Relaxed crystal structures

PbTiO3 (R-3), relaxed in r2SCANh:
{"group": "R-3", "cell": {"a": 5.143, "c": 21.613}, "sites": [["Pb", "6c", 0, 0, 0.1033], ["Ti", "6c", 0, 0, 0.3328], ["O", "18f", 0, 0.3686, 0.9506]]}

TiGeO3 (R-3), relaxed in r2SCANh:
{"group": "R-3", "cell": {"a": 4.962, "c": 20.506}, "sites": [["Ge", "6c", 0, 0, 0.0992], ["Ti", "6c", 0, 0, 0.3368], ["O", "18f", 0.0002, 0.3394, 0.9486]]}

HgTiO3 (R-3), relaxed in r2SCANh:
{"group": "R-3", "cell": {"a": 5.283, "c": 15.196}, "sites": [["Hg", "6c", 0, 0, 0.1306], ["Ti", "6c", 0, 0, 0.3477], ["O", "18f", 0.0099, 0.3954, 0.9282]]}

BeTiO3 (R-3), relaxed in r2SCANh:
{"group": "R-3", "cell": {"a": 4.849, "c": 14.065}, "sites": [["Be", "6c", 0, 0, 0.0974], ["Ti", "6c", 0, 0, 0.3533], ["O", "18f", 0.0084, 0.3277, 0.924]]}
